Relaxed structures: Pmn21 Cu2MgSiS4(010) on I-42d CuGaS2(101)

2 cells of Cu2MgSiS4(010) on 3 of CuGaS2(101), with [001] along [11-1]; the film is strained by +4.6% and −3.4% in the plane and +0.0% along its normal. The learned potential PET-MAD placed the film on the substrate, for up to three pairs of terminations. DFT then relaxed up to 6 Å on each side of the interface, with the rest of the substrate held and the rest of the film rigid, and the same atoms of each slab alone.

The strained slab of Pmn21 Cu2MgSiS4(010) alone (24 Cu, 12 Mg, 48 S and 12 Si atoms), relaxed in r2SCAN+rVV10:
96
Lattice="-2.6528 5.8653 0 -13.2638 -5.8653 0 0 0 30.24" pbc="T T F"
S -11.567 -3.376 6.524
S -8.453 -1.987 6.526
S -4.935 -0.443 6.524
S -1.821 0.946 6.526
Cu -13.392 0.532 7.155
Cu -10.167 1.974 7.159
Cu -6.76 3.465 7.155
Cu -3.535 4.907 7.159
S -11.223 0.008 7.382
S -4.591 2.94 7.382
Si -10.318 -1.996 7.545
Si -3.686 0.937 7.545
Mg -13.632 -3.454 7.811
Mg -7 -0.521 7.811
S -14.679 -1.159 7.879
S -8.047 1.773 7.879
S -10.067 -2.563 9.611
S -3.436 0.37 9.611
Mg -11.676 1.023 9.628
Mg -5.044 3.956 9.628
Si -14.965 -0.515 9.913
Si -8.333 2.417 9.913
S -13.203 -4.427 10.01
S -6.571 -1.494 10.01
Cu -12.018 -2.611 10.826
Cu -8.716 -1.164 10.831
Cu -5.386 0.322 10.826
Cu -2.084 1.769 10.831
S -13.071 -0.562 10.907
S -9.562 0.98 10.908
S -6.439 2.371 10.907
S -2.93 3.912 10.908
S -11.545 -3.41 12.953
S -8.454 -2.049 12.954
S -4.913 -0.477 12.953
Cu -13.342 0.31 13.033
S -1.822 0.884 12.954
Cu -10.007 1.763 13.034
Cu -6.71 3.242 13.033
Cu -3.375 4.696 13.034
S -11.22 -0.011 13.889
S -4.588 2.922 13.889
Si -10.336 -1.976 13.98
Si -3.704 0.957 13.98
Mg -13.665 -3.409 14.181
S -14.683 -1.13 14.237
Mg -7.033 -0.477 14.181
S -8.052 1.802 14.237
S -10.045 -2.599 16.005
S -3.413 0.334 16.005
Mg -11.673 0.991 16.067
Mg -5.041 3.924 16.067
Si -14.976 -0.512 16.263
Si -8.344 2.421 16.263
S -13.209 -4.415 16.357
S -6.577 -1.482 16.357
Cu -12 -2.631 17.208
Cu -8.7 -1.164 17.211
Cu -5.368 0.301 17.208
Cu -2.068 1.768 17.211
S -13.095 -0.58 17.291
S -9.549 0.983 17.29
S -6.463 2.353 17.291
S -2.917 3.916 17.29
S -11.554 -3.428 19.328
S -8.434 -2.041 19.331
S -4.922 -0.496 19.328
S -1.802 0.891 19.331
Cu -13.365 0.291 19.424
Cu -10.02 1.781 19.418
Cu -6.733 3.224 19.424
Cu -3.388 4.713 19.418
S -11.215 -0.03 20.218
S -4.583 2.903 20.218
Si -10.33 -1.986 20.325
Si -3.698 0.947 20.325
Mg -13.667 -3.391 20.604
S -14.709 -1.111 20.629
Mg -7.035 -0.458 20.604
S -8.077 1.822 20.629
S -10.046 -2.628 22.355
S -3.414 0.305 22.355
Mg -11.647 0.938 22.43
Mg -5.015 3.87 22.43
Si -14.97 -0.524 22.696
Si -8.338 2.409 22.696
S -13.218 -4.396 22.858
S -6.586 -1.463 22.858
Cu -8.762 -0.923 23.049
Cu -2.131 2.01 23.049
Cu -12.17 -2.409 23.051
Cu -5.538 0.524 23.051
S -13.108 -0.523 23.716
S -9.576 1.021 23.716
S -6.476 2.409 23.716
S -2.944 3.953 23.716

The interface (54 Cu, 30 Ga, 12 Mg, 108 S and 12 Si atoms), relaxed in r2SCAN+rVV10:
216
Lattice="-2.6528 5.8653 0 -13.2638 -5.8653 0 0 0 56" pbc="T T F"
S -12.258 1.563 6.952
S -6.952 1.563 6.952
S -1.647 1.563 6.952
Cu -13.337 -5.598 7.506
Cu -10.684 0.267 7.506
Cu -5.378 0.267 7.506
Cu -13.569 -3.011 8.159
Cu -8.263 -3.011 8.159
Cu -5.611 2.854 8.159
S -14.495 -0.915 8.458
S -9.19 -0.915 8.458
S -3.884 -0.915 8.458
Ga -13.179 0.956 8.909
Ga -7.873 0.956 8.909
Ga -2.568 0.956 8.909
S -11.903 -3.18 9.615
S -9.251 2.685 9.615
S -3.945 2.685 9.615
Ga -10.619 -1.379 10.204
Ga -5.313 -1.379 10.204
Ga -2.66 4.486 10.204
S -11.946 0.38 10.789
S -6.64 0.38 10.789
S -1.335 0.38 10.789
Cu -13.263 -3.727 11.366
Cu -10.61 2.138 11.366
Cu -5.305 2.138 11.366
S -14.588 -1.967 11.966
S -9.282 -1.967 11.966
S -6.629 3.899 11.966
Cu -13.264 -0.2 12.557
Cu -7.958 -0.2 12.557
Cu -2.653 -0.2 12.557
S -11.937 -4.301 13.146
S -9.285 1.565 13.146
S -3.979 1.565 13.146
Ga -10.611 -2.533 13.74
Ga -7.958 3.332 13.74
Ga -2.653 3.332 13.74
S -11.94 -0.767 14.332
S -6.634 -0.767 14.332
S -3.982 5.098 14.332
Ga -13.264 -4.866 14.923
Ga -10.611 0.999 14.923
Ga -5.306 0.999 14.923
S -9.285 -3.099 15.517
S -6.632 2.767 15.517
S -1.326 2.767 15.517
Cu -13.264 -1.333 16.106
Cu -7.958 -1.333 16.106
Cu -5.306 4.532 16.106
S -14.588 0.433 16.698
S -9.282 0.433 16.698
S -3.977 0.433 16.698
Cu -10.611 -3.666 17.289
Cu -7.958 2.199 17.289
Cu -2.653 2.199 17.289
S -11.937 -1.901 17.878
S -6.632 -1.901 17.878
S -3.979 3.964 17.878
Ga -10.611 -0.134 18.472
Ga -5.306 -0.134 18.472
Ga -2.653 5.732 18.472
S -11.94 1.633 19.063
S -6.634 1.633 19.063
S -1.329 1.633 19.063
Ga -13.264 -2.466 19.655
Ga -7.958 -2.466 19.655
Ga -5.306 3.399 19.655
S -14.59 -0.699 20.248
S -9.285 -0.699 20.248
S -3.979 -0.699 20.248
Cu -13.264 1.066 20.838
Cu -7.958 1.066 20.838
Cu -2.653 1.066 20.838
S -11.935 -3.033 21.429
S -9.282 2.832 21.429
S -3.977 2.832 21.429
Cu -10.611 -1.267 22.021
Cu -5.306 -1.267 22.021
Cu -2.653 4.599 22.021
S -11.937 0.499 22.61
S -6.632 0.499 22.61
S -1.326 0.499 22.61
Ga -13.264 -3.599 23.204
Ga -10.611 2.266 23.204
Ga -5.306 2.266 23.204
S -14.593 -1.833 23.795
S -9.287 -1.833 23.795
S -6.634 4.032 23.795
Ga -13.244 -0.083 24.376
Ga -7.932 -0.077 24.404
Ga -2.666 -0.058 24.365
S -11.915 -4.187 24.963
S -9.239 1.709 24.967
S -4.006 1.688 25
Cu -10.588 -2.427 25.587
Cu -7.921 3.478 25.639
Cu -2.663 3.461 25.588
S -11.908 -0.64 26.128
S -4.029 5.22 26.127
S -6.617 -0.608 26.206
Cu -13.168 -4.867 26.756
Cu -10.486 1.036 26.752
Cu -5.269 1.155 26.867
S -14.447 -3.028 27.206
S -9.119 -2.993 27.238
S -6.644 2.893 27.467
Ga -13.217 -1.187 27.938
Ga -7.979 -1.12 27.996
Ga -2.696 -1.108 27.966
Ga -10.908 -3.451 28.459
Ga -2.985 2.535 28.46
S -14.587 0.478 28.602
S -9.392 0.512 28.665
S -4.012 0.591 28.724
Ga -8.208 2.37 29.073
S -3.726 4.336 29.428
S -11.863 -1.857 29.575
S -6.628 -1.655 29.732
S -8.184 1.845 31.811
S -14.879 -1.085 31.925
S -11.833 0.388 31.94
S -5.152 3.191 31.943
Cu -6.691 -2.031 32.025
Cu -13.177 -5.028 32.48
Cu -10 -3.521 32.533
Cu -3.346 -0.692 32.474
S -12.15 -3.059 32.838
S -5.502 -0.19 32.812
Si -13.034 -1.049 32.958
Si -6.35 1.804 32.954
Mg -9.704 0.372 33.075
S -8.627 -1.886 33.2
S -2.04 0.991 33.205
Mg -3.06 3.291 33.177
Mg -11.675 -4.103 35.035
Mg -5.045 -1.201 35.004
S -13.285 -0.507 35.022
S -6.703 2.378 34.989
Si -8.373 -2.564 35.231
Si -1.764 0.357 35.248
S -10.137 1.34 35.288
S -3.535 4.263 35.365
Cu -14.655 -1.931 36.182
Cu -11.296 -0.456 36.177
Cu -8.04 0.967 36.207
Cu -4.724 2.447 36.173
S -13.812 -4.072 36.262
S -10.254 -2.511 36.254
S -7.154 -1.148 36.264
S -3.652 0.405 36.254
S -14.901 -1.043 38.307
S -11.81 0.318 38.306
S -8.269 1.89 38.307
S -5.178 3.251 38.306
Cu -13.348 -4.855 38.386
Cu -10.013 -3.401 38.386
Cu -6.716 -1.922 38.386
Cu -3.382 -0.469 38.386
S -12.135 -3.08 39.241
S -5.503 -0.147 39.241
Si -13.019 -1.116 39.332
Si -6.387 1.817 39.332
Mg -9.69 0.318 39.534
Mg -3.058 3.251 39.534
S -8.672 -1.961 39.589
S -2.04 0.972 39.589
Mg -11.682 -4.083 41.419
Mg -5.05 -1.15 41.419
S -13.31 -0.492 41.358
S -6.679 2.44 41.358
Si -8.38 -2.579 41.615
Si -1.748 0.353 41.615
S -10.147 1.323 41.71
S -3.515 4.256 41.71
S -13.806 -4.075 42.643
S -10.26 -2.511 42.643
Cu -14.655 -1.927 42.563
S -7.174 -1.142 42.643
Cu -11.355 -0.46 42.56
S -3.628 0.421 42.643
Cu -8.023 1.005 42.563
Cu -4.723 2.473 42.56
S -14.921 -1.05 44.684
S -11.801 0.337 44.681
S -8.29 1.882 44.684
S -5.17 3.269 44.681
Cu -13.335 -4.872 44.771
Cu -9.99 -3.383 44.777
Cu -6.703 -1.94 44.771
Cu -3.358 -0.45 44.777
S -12.14 -3.062 45.571
S -5.508 -0.129 45.571
Si -13.025 -1.106 45.678
Si -6.393 1.827 45.678
S -8.646 -1.981 45.982
Mg -9.688 0.299 45.956
S -2.014 0.952 45.982
Mg -3.056 3.232 45.956
S -13.309 -0.464 47.707
S -6.677 2.469 47.707
Mg -11.708 -4.029 47.783
Mg -5.076 -1.096 47.783
Si -8.385 -2.568 48.049
Si -1.753 0.365 48.049
S -10.137 1.304 48.211
S -3.506 4.237 48.211
Cu -14.593 -2.168 48.402
Cu -11.185 -0.683 48.404
Cu -7.961 0.764 48.402
Cu -4.553 2.25 48.404
S -13.779 -4.112 49.068
S -10.247 -2.568 49.069
S -7.147 -1.179 49.068
S -3.615 0.365 49.069
